Relaxed surfaces of ThAlGe (I41md)

Miller indices refer to the conventional cell with roughly a = 4.2 Å, c = 14.7 Å. A slab's termination, or an adsorbate's site, needn't be the most stable one. Unless it was free, the lattice is the bulk crystal's, which may come from another functional.

A (110) slab with Al2Ge4 beyond the crystal's formula (10 Al, 12 Ge and 8 Th atoms), relaxed in r2SCAN:
30
Lattice="6.018 0 0 -3.009 7.4565 0 0 0 29.1605" pbc="T T F"
Ge 1.786 4.834 7.802
Al 0.153 2.818 8.053
Ge 4.162 4.506 8.462
Al 0.143 6.083 9.176
Th -2.865 7.378 9.347
Ge 2.983 1.09 9.386
Al 4.748 2.481 10.424
Th 1.748 3.6 10.847
Ge -1.248 4.92 11.046
Ge 0.036 1.199 12.293
Al 3.065 6.172 12.288
Th 0.097 7.417 12.349
Al 1.579 2.365 13.847
Th -1.429 3.604 13.827
Ge 1.612 4.851 13.816
Ge 3.116 1.123 15.345
Al 0.074 6.094 15.314
Th -2.933 7.332 15.334
Th 1.601 3.689 16.811
Al 4.569 2.443 16.872
Ge -1.468 4.927 16.868
Ge 0.256 1.192 18.114
Th 0.243 7.328 18.314
Al 3.244 6.209 18.736
Th -1.36 3.649 19.813
Ge 1.479 4.818 19.774
Al 1.648 2.355 19.984
Ge 5.667 0.778 20.698
Al -1.352 6.546 21.107
Ge 3.291 1.106 21.359

A (110) slab with Al4Ge2 beyond the crystal's formula (12 Al, 10 Ge and 8 Th atoms), relaxed in r2SCAN:
30
Lattice="6.018 0 0 -3.009 7.4565 0 0 0 29.1605" pbc="T T F"
Ge 1.773 4.83 7.873
Al 0.233 2.811 8.032
Al 4.145 4.4 8.362
Al 0.053 6.12 9.019
Ge 2.935 1.118 9.404
Th -2.894 7.316 9.351
Al 4.775 2.475 10.33
Th 1.735 3.639 10.852
Ge -1.277 4.915 10.974
Ge 0.026 1.224 12.289
Al 3.102 6.186 12.307
Th 0.11 7.405 12.328
Al 1.616 2.378 13.819
Th -1.4 3.637 13.818
Ge 1.629 4.865 13.828
Ge 3.134 1.137 15.333
Al 0.111 6.106 15.341
Th -2.905 7.365 15.342
Th 1.615 3.677 16.832
Al 4.606 2.458 16.853
Ge -1.478 4.952 16.872
Ge 0.227 1.187 18.187
Th 0.231 7.367 18.308
Al 3.27 6.203 18.831
Th -1.389 3.588 19.809
Ge 1.431 4.846 19.756
Al 1.557 2.392 20.141
Al 5.649 0.671 20.798
Al -1.271 6.539 21.129
Ge 3.278 1.101 21.287

A (110) slab with Al2Ge4 beyond the crystal's formula (14 Al, 16 Ge and 12 Th atoms), relaxed in r2SCAN:
42
Lattice="6.018 0 0 0 14.9131 0 0 0 26.1515" pbc="T T F"
Ge 4.742 12.367 7.801
Al 3.127 10.311 8.033
Ge 1.107 12.001 8.462
Al 3.084 13.608 9.182
Al 0.405 6.059 9.301
Ge 2.876 1.158 9.39
Th 3.186 7.486 9.43
Ge 5.993 8.515 9.407
Th 0.057 14.785 9.49
Al 1.699 9.967 10.424
Al 4.666 2.448 10.487
Ge 4.596 4.943 10.673
Th 4.711 11.112 10.817
Th 1.581 3.603 10.873
Ge 1.698 12.419 11.048
Ge 6.01 1.204 12.348
Al 3.1 6.139 12.31
Ge 2.995 8.647 12.282
Th 0.057 7.367 12.368
Al 0.033 13.628 12.397
Th 3.065 14.892 12.374
Th 4.576 3.67 13.744
Al 1.576 2.42 13.839
Ge 1.51 4.921 13.817
Al 4.564 9.877 13.767
Th 1.55 11.122 13.83
Ge 4.482 12.375 13.851
Ge 0.191 8.677 15.158
Th 3.196 7.371 15.317
Th 0.071 14.795 15.319
Ge 3.082 1.209 15.457
Al 0.182 6.209 15.657
Al 3.159 13.635 15.701
Th 1.676 3.758 16.695
Ge 4.477 4.801 16.724
Th 4.558 11.041 16.679
Al 4.896 2.354 16.813
Ge 1.368 12.337 16.793
Al 1.574 9.868 17.036
Ge 5.609 8.272 17.734
Al 1.59 6.563 18.084
Ge 3.227 8.584 18.377

A (110) slab with Al4Ge2 beyond the crystal's formula (16 Al, 14 Ge and 12 Th atoms), relaxed in r2SCAN:
42
Lattice="6.018 0 0 0 14.9131 0 0 0 26.1515" pbc="T T F"
Ge 4.725 12.361 7.87
Al 3.164 10.322 8.015
Al 1.081 11.917 8.379
Al 3.002 13.632 9.061
Al 0.404 6.067 9.305
Ge 2.858 1.172 9.42
Th 3.201 7.462 9.423
Ge 5.988 8.522 9.391
Th 0.037 14.754 9.475
Al 1.708 9.981 10.35
Al 4.672 2.432 10.497
Ge 4.599 4.934 10.664
Th 4.7 11.13 10.821
Th 1.585 3.61 10.87
Ge 1.683 12.419 10.999
Al 3.116 6.153 12.314
Ge 2.996 8.667 12.258
Ge 0 1.211 12.362
Th 0.071 7.383 12.36
Al 0.045 13.627 12.394
Th 3.066 14.883 12.378
Al 1.595 2.435 13.836
Th 4.585 3.685 13.753
Ge 1.505 4.95 13.832
Al 4.577 9.88 13.762
Th 1.565 11.131 13.827
Ge 4.499 12.379 13.858
Ge 0.178 8.689 15.199
Th 3.19 7.387 15.306
Th 0.086 14.807 15.332
Ge 3.094 1.21 15.472
Al 3.168 13.619 15.69
Al 0.199 6.242 15.751
Th 1.692 3.744 16.689
Ge 4.475 4.811 16.733
Th 4.548 11.009 16.704
Al 4.904 2.367 16.825
Ge 1.36 12.346 16.77
Al 1.494 9.893 17.161
Al 5.594 8.155 17.794
Al 1.667 6.571 18.117
Ge 3.224 8.59 18.289

A (110) slab with Ge4Th2 beyond the crystal's formula (8 Al, 12 Ge and 10 Th atoms), relaxed in r2SCAN:
30
Lattice="6.018 0 0 -3.009 7.4565 0 0 0 29.1605" pbc="T T F"
Ge 1.41 2.533 7.61
Ge 1.686 4.983 7.87
Th 4.471 3.657 8.038
Al -0.101 6.237 9.02
Ge 2.984 1.26 9.29
Th 5.995 0.013 9.377
Th 1.502 3.721 10.812
Ge -1.425 4.978 10.824
Al 4.472 2.477 10.872
Ge 0.009 1.217 12.324
Al 3.001 6.188 12.277
Th 0.001 7.439 12.319
Al 1.524 2.471 13.823
Ge 1.528 4.951 13.841
Th -1.482 3.724 13.854
Ge 3.032 1.223 15.319
Al 0.019 6.199 15.338
Th -2.986 7.452 15.307
Th 1.506 3.711 16.842
Ge -1.495 4.946 16.837
Al 4.505 2.46 16.883
Ge 0.079 1.25 18.337
Al 2.968 6.205 18.289
Th -0.002 7.449 18.349
Th 4.491 3.741 19.784
Ge 1.479 4.989 19.87
Al 1.404 2.509 20.141
Th 2.966 7.386 21.122
Ge 3.191 1.255 21.291
Ge -0.094 6.262 21.55

A (110) slab with Ge4Th2 beyond the crystal's formula (12 Al, 16 Ge and 14 Th atoms), relaxed in r2SCAN:
42
Lattice="6.018 0 0 0 14.9131 0 0 0 26.1515" pbc="T T F"
Ge 4.445 9.988 7.679
Ge 4.672 12.432 7.9
Th 1.482 11.141 8.095
Al 0.244 6.15 9.123
Al 2.935 13.697 9.125
Ge 0.031 8.672 9.267
Ge 2.819 1.217 9.371
Th 3.052 7.651 9.429
Th 6.006 14.781 9.496
Al 4.616 2.502 10.479
Ge 4.506 5.026 10.58
Th 1.521 3.69 10.809
Al 1.44 9.958 10.91
Th 4.508 11.193 10.862
Ge 1.56 12.438 10.926
Al 3.044 6.184 12.237
Ge 5.933 1.242 12.317
Th 6.015 7.455 12.28
Ge 3.011 8.675 12.328
Al 5.997 13.645 12.428
Th 2.998 14.91 12.378
Th 4.516 3.711 13.726
Ge 1.49 4.95 13.725
Al 1.513 2.452 13.78
Al 4.503 9.935 13.853
Th 1.493 11.2 13.912
Ge 4.416 12.438 13.924
Al 5.954 6.205 15.211
Th 2.996 7.441 15.296
Ge 0.071 8.696 15.291
Th 0.019 14.904 15.331
Ge 2.986 1.301 15.451
Al 3.114 13.709 15.765
Th 1.525 3.892 16.622
Th 4.489 11.052 16.748
Ge 4.497 4.924 16.793
Al 4.709 2.433 16.942
Ge 1.301 12.436 16.881
Al 1.398 9.978 17.15
Th 5.973 7.359 18.057
Ge 3.163 8.655 18.258
Ge 2.94 6.206 18.477

A (110) slab with Ge8Th2 beyond the crystal's formula (12 Al, 20 Ge and 14 Th atoms), relaxed in r2SCAN:
46
Lattice="6.018 0 0 0 14.9131 0 0 0 29.1605" pbc="T T F"
Ge 1.256 9.807 9.26
Ge 1.564 12.262 9.379
Ge 4.707 4.797 9.538
Ge 3.731 2.505 9.617
Th 4.359 10.995 9.576
Al 2.657 5.983 10.326
Al 5.838 13.584 10.534
Ge 5.793 1.155 10.776
Ge 2.903 8.524 10.788
Th 2.925 14.737 10.815
Th 5.853 7.323 10.896
Al 1.566 2.461 11.895
Th 4.498 3.697 12.427
Ge 1.518 4.913 12.38
Al 4.351 9.815 12.404
Th 1.39 11.083 12.365
Ge 4.486 12.312 12.353
Ge 2.866 1.189 13.692
Al 5.944 6.117 13.827
Th 2.933 7.351 13.84
Al 2.907 13.575 13.814
Th 5.922 14.828 13.79
Ge 5.95 8.605 13.861
Al 4.436 2.373 15.282
Th 1.439 3.594 15.314
Ge 4.468 4.87 15.385
Al 1.398 9.869 15.415
Th 4.408 11.129 15.395
Ge 1.337 12.387 15.407
Th 2.974 14.878 16.684
Ge 6.01 1.176 16.773
Al 2.848 6.078 16.81
Ge 2.992 8.585 16.823
Th 5.917 7.355 16.856
Al 0.055 13.645 17.259
Th 4.347 3.566 18.267
Ge 1.374 4.776 18.381
Th 1.403 11.009 18.363
Ge 4.268 12.358 18.388
Al 4.305 9.868 18.67
Al 1.16 2.242 18.82
Ge 2.214 13.696 19.519
Ge 3.212 1.051 19.582
Th 2.836 7.266 19.618
Ge 0.04 8.55 19.82
Ge 5.784 6.087 19.967

A (110) slab with Al10Ge4 beyond the crystal's formula (20 Al, 14 Ge and 10 Th atoms), relaxed in r2SCAN:
44
Lattice="6.018 0 0 0 14.9131 0 0 0 30.665" pbc="T T F"
Al 0.043 6.079 10.707
Ge 5.899 1.296 10.76
Ge 2.84 8.873 10.852
Al 3.553 6.492 11.033
Al 1.432 14.22 11.082
Al 3.622 0.707 11.419
Al 0.437 8.499 11.399
Al 1.655 2.432 11.969
Al 4.534 10.139 12.132
Ge 1.725 4.979 12.246
Th 4.586 3.699 12.342
Th 1.484 11.308 12.382
Ge 4.689 12.592 12.354
Al 5.978 6.412 13.508
Al 2.894 13.852 13.516
Th 5.92 0.122 13.89
Ge 2.937 1.435 13.947
Th 2.916 7.665 13.936
Ge 5.882 8.916 13.997
Ge 4.499 5.243 15.249
Al 4.522 2.745 15.328
Th 1.508 3.986 15.302
Al 1.496 10.202 15.337
Th 4.51 11.442 15.363
Ge 1.519 12.7 15.416
Th 3.102 0.209 16.729
Ge 0.136 1.46 16.668
Ge 3.081 8.891 16.718
Th 0.098 7.578 16.775
Al 3.124 6.395 17.149
Al 0.04 13.868 17.157
Th 4.534 3.852 18.283
Ge 1.329 5.136 18.311
Th 1.432 11.156 18.323
Ge 4.293 12.435 18.419
Al 1.484 2.683 18.533
Al 4.363 9.889 18.696
Al 2.396 8.164 19.246
Al 5.581 1.042 19.266
Al 4.586 6.763 19.583
Al 2.465 13.948 19.632
Ge 3.178 1.416 19.813
Ge 0.119 8.752 19.905
Al 5.975 13.536 19.958

A (110) slab with Al2Ge4 beyond the crystal's formula (14 Al, 16 Ge and 12 Th atoms), relaxed in r2SCAN:
42
Lattice="6.018 0 0 0 14.9131 0 0 0 24.647" pbc="T T F"
Ge 5.878 8.631 7.717
Al 3.247 13.538 7.801
Ge 2.805 1.083 7.941
Al 1.486 6.588 7.999
Th 0.033 14.826 8.087
Ge 3.517 8.275 8.412
Al 4.548 2.432 9.051
Al 1.516 9.835 9.123
Th 1.458 3.639 9.301
Ge 4.637 4.87 9.282
Ge 1.532 12.372 9.278
Th 4.547 11.135 9.423
Al 2.875 6.23 10.377
Th 5.887 7.387 10.767
Ge 5.928 1.161 10.856
Al 0.052 13.583 10.931
Th 2.999 14.811 10.907
Ge 2.892 8.706 10.984
Ge 1.563 4.953 12.23
Al 1.463 2.464 12.277
Th 4.486 3.703 12.268
Al 4.555 9.92 12.37
Th 1.532 11.16 12.379
Ge 4.455 12.41 12.417
Ge 3.126 1.25 13.663
Al 5.966 6.127 13.716
Th 3.019 7.354 13.74
Ge 0.09 8.618 13.791
Th 0.131 14.844 13.88
Al 3.143 13.686 14.27
Th 1.471 3.678 15.224
Th 4.56 11.096 15.346
Ge 4.486 4.915 15.369
Ge 1.381 12.326 15.365
Al 4.502 2.378 15.524
Al 1.47 9.889 15.596
Ge 2.501 0.819 16.235
Th 5.985 7.37 16.56
Al 4.532 14.045 16.648
Ge 3.213 8.539 16.706
Al 2.771 6.082 16.846
Ge 0.14 1.174 16.93

A (110) slab with Al4Ge2 beyond the crystal's formula (16 Al, 14 Ge and 12 Th atoms), relaxed in r2SCAN:
42
Lattice="6.018 0 0 0 14.9131 0 0 0 24.647" pbc="T T F"
Ge 5.9 8.646 7.793
Al 3.272 13.53 7.824
Ge 2.829 1.075 7.933
Al 1.444 6.613 7.972
Th 0.048 14.832 8.082
Al 3.556 8.175 8.339
Al 1.613 9.858 9.009
Al 4.545 2.438 9.073
Th 1.455 3.625 9.296
Ge 4.669 4.889 9.26
Ge 1.545 12.385 9.283
Th 4.58 11.1 9.42
Al 2.877 6.241 10.297
Ge 5.938 1.159 10.846
Th 5.912 7.41 10.779
Ge 2.93 8.713 10.935
Al 0.049 13.573 10.941
Th 3.011 14.826 10.911
Ge 1.582 4.969 12.203
Al 1.465 2.474 12.278
Th 4.49 3.694 12.256
Al 4.553 9.93 12.369
Th 1.528 11.15 12.391
Ge 4.436 12.425 12.444
Ge 3.088 1.256 13.712
Al 5.969 6.116 13.706
Th 3.007 7.369 13.736
Ge 0.08 8.615 13.801
Th 0.106 14.867 13.868
Al 3.141 13.697 14.35
Th 1.438 3.644 15.227
Ge 4.473 4.928 15.364
Th 4.563 11.082 15.351
Ge 1.349 12.346 15.387
Al 4.405 2.402 15.638
Al 1.473 9.894 15.575
Al 2.462 0.718 16.308
Th 5.97 7.375 16.565
Ge 3.189 8.532 16.714
Al 4.574 14.07 16.675
Al 2.746 6.073 16.823
Ge 0.118 1.19 16.854

A (110) slab with Ge4Th2 beyond the crystal's formula (12 Al, 16 Ge and 14 Th atoms), relaxed in r2SCAN:
42
Lattice="6.018 0 0 0 14.9131 0 0 0 24.647" pbc="T T F"
Ge 0.131 6.238 7.601
Ge 5.91 8.688 7.829
Al 3.303 13.637 7.776
Ge 2.855 1.212 7.881
Th 0.097 0.023 8.042
Th 3.104 7.384 8.029
Al 4.611 2.53 9.021
Al 1.661 9.958 9.002
Ge 1.559 12.461 9.215
Ge 4.552 4.992 9.299
Th 1.538 3.746 9.401
Th 4.594 11.143 9.373
Th 3.025 0.024 10.837
Ge 5.945 1.252 10.82
Th 0.04 7.45 10.794
Ge 2.98 8.689 10.806
Al 0.077 13.658 10.848
Al 3.066 6.189 10.877
Al 1.479 2.455 12.332
Th 4.483 3.702 12.344
Al 4.539 9.911 12.315
Th 1.535 11.159 12.303
Ge 4.524 12.407 12.295
Ge 1.494 4.95 12.352
Ge 3.038 1.233 13.841
Al 5.941 6.202 13.799
Th 2.993 7.481 13.81
Ge 0.073 8.708 13.827
Al 2.952 13.645 13.77
Th 5.978 14.907 13.853
Th 4.48 11.202 15.246
Th 1.424 3.686 15.274
Ge 1.466 12.448 15.348
Ge 4.459 5.004 15.432
Al 4.357 2.501 15.645
Al 1.407 9.987 15.626
Th 5.921 7.48 16.605
Th 2.914 14.84 16.618
Ge 0.108 1.231 16.818
Ge 3.163 8.668 16.766
Al 2.715 6.18 16.871
Ge 5.887 13.694 17.046

A (110) slab (14 Al, 14 Ge and 14 Th atoms), relaxed in r2SCAN:
42
Lattice="6.018 0 0 0 14.9131 0 0 0 26.1515" pbc="T T F"
Al 4.311 9.941 7.795
Ge 4.707 12.406 7.941
Th 1.47 11.2 8.1
Al 0.199 6.137 9.11
Al 2.96 13.728 9.082
Ge 0.007 8.685 9.191
Ge 2.83 1.244 9.383
Th 3.018 7.587 9.433
Th 0.009 14.793 9.486
Al 4.635 2.508 10.481
Ge 4.511 5.02 10.615
Th 1.532 3.702 10.816
Al 1.433 9.949 10.89
Th 4.523 11.215 10.9
Ge 1.589 12.444 10.911
Ge 5.946 1.243 12.316
Al 3.042 6.184 12.255
Th 6.014 7.452 12.276
Ge 3.022 8.689 12.31
Al 0.015 13.648 12.424
Th 3.024 14.91 12.365
Th 4.507 3.706 13.742
Al 1.524 2.45 13.77
Ge 1.491 4.955 13.751
Al 4.525 9.932 13.857
Th 1.523 11.196 13.911
Ge 4.445 12.44 13.921
Al 5.938 6.198 15.223
Th 2.999 7.458 15.258
Ge 0.094 8.701 15.298
Th 0.034 14.908 15.327
Ge 2.991 1.287 15.43
Al 3.132 13.706 15.761
Th 1.493 3.836 16.629
Th 4.511 11.066 16.756
Ge 4.489 4.933 16.883
Ge 1.314 12.456 16.873
Al 4.676 2.412 16.956
Al 1.427 10.003 17.173
Th 5.966 7.414 18.046
Ge 3.194 8.626 18.215
Al 2.797 6.156 18.345

A (110) slab with Al6Ge2 beyond the crystal's formula (13 Al, 9 Ge and 7 Th atoms), relaxed in r2SCAN:
29
Lattice="6.018 0 0 -3.009 7.4565 0 0 0 33.674" pbc="T T F"
Al 0.391 5.889 10.423
Ge -0.082 1.341 10.784
Al -1.915 6.636 11.196
Al 3.537 0.884 11.361
Al 1.636 2.538 12.125
Ge 1.853 5.062 12.318
Th -1.392 3.684 12.388
Al -0.075 6.398 13.329
Th 5.91 0.198 13.951
Ge 2.923 1.378 14.029
Ge -1.42 5.183 15.226
Th 1.507 3.922 15.299
Al 4.503 2.696 15.402
Th 3.009 0.095 16.837
Ge 0 1.368 16.837
Al 3.009 6.277 16.837
Al 1.515 2.696 18.272
Th -1.507 3.922 18.375
Ge 1.42 5.183 18.448
Ge 3.095 1.378 19.645
Th 0.108 0.198 19.723
Al 0.075 6.398 20.345
Th 1.392 3.684 21.287
Ge -1.853 5.062 21.356
Al 4.382 2.538 21.549
Al 2.481 0.884 22.313
Al 1.915 6.636 22.478
Ge 0.082 1.341 22.89
Al -0.391 5.889 23.251

A (110) slab (10 Al, 10 Ge and 10 Th atoms), relaxed in r2SCAN:
30
Lattice="6.018 0 0 -3.009 7.4565 0 0 0 29.1605" pbc="T T F"
Al 1.26 2.45 7.742
Ge 1.682 4.925 7.892
Th 4.451 3.743 8.041
Al -0.077 6.257 9
Ge 2.992 1.297 9.223
Th 2.987 7.442 9.367
Ge -1.407 4.987 10.824
Al 4.487 2.475 10.854
Th 1.52 3.736 10.855
Ge 0.022 1.224 12.316
Al 3.025 6.194 12.291
Th 0.017 7.446 12.309
Al 1.531 2.466 13.84
Th -1.471 3.718 13.848
Ge 1.549 4.947 13.845
Ge 3.054 1.218 15.315
Al 0.027 6.194 15.32
Th -2.976 7.446 15.312
Ge -1.482 4.952 16.845
Al 4.53 2.465 16.87
Th 1.522 3.718 16.852
Th 3.024 0.008 18.305
Ge 0.098 1.259 18.337
Al 2.982 6.203 18.306
Th 4.491 3.714 19.793
Ge 1.487 5.025 19.937
Al 1.427 2.528 20.161
Th 5.955 0.014 21.12
Ge 3.186 1.197 21.268
Al -0.245 6.178 21.418

A (110) slab with Ge2Th2 beyond the crystal's formula (14 Al, 16 Ge and 16 Th atoms), relaxed in r2SCAN:
46
Lattice="6.018 0 0 0 14.9131 0 0 0 27.656" pbc="T T F"
Al 0.094 6.208 7.826
Ge 5.773 8.675 7.953
Th 2.985 7.453 8.116
Al 1.529 9.997 9.055
Ge 4.431 4.956 9.309
Ge 1.682 12.426 9.386
Th 1.402 3.961 9.508
Th 4.486 11.062 9.477
Al 5.886 13.724 10.426
Ge 5.939 1.319 10.589
Th 6.001 7.469 10.909
Ge 2.898 8.718 10.908
Th 2.976 14.8 10.896
Al 3.054 6.237 10.966
Al 1.516 2.421 12.19
Th 4.522 3.677 12.257
Th 1.505 11.169 12.348
Ge 4.618 12.406 12.307
Ge 1.48 4.94 12.377
Al 4.496 9.913 12.396
Th 0.023 0.005 13.694
Ge 3.011 1.204 13.757
Al 3.046 13.624 13.768
Al 5.981 6.168 13.888
Ge 6.016 8.661 13.899
Th 2.986 7.461 13.962
Al 4.531 2.457 15.26
Th 1.504 3.712 15.308
Ge 4.409 4.949 15.349
Ge 1.529 12.397 15.279
Th 4.505 11.134 15.399
Al 1.493 9.877 15.466
Th 3.026 0.012 16.747
Ge 0.111 1.261 16.748
Al 5.973 13.694 16.69
Th 0.033 7.343 16.76
Ge 3.088 8.776 17.067
Al 3.141 6.268 17.23
Th 1.607 11.418 18.148
Th 4.541 3.606 18.179
Ge 1.327 4.97 18.27
Ge 4.596 12.413 18.347
Al 1.48 2.54 18.601
Th 0.024 14.909 19.54
Ge 3.254 1.218 19.703
Al 2.915 13.665 19.83
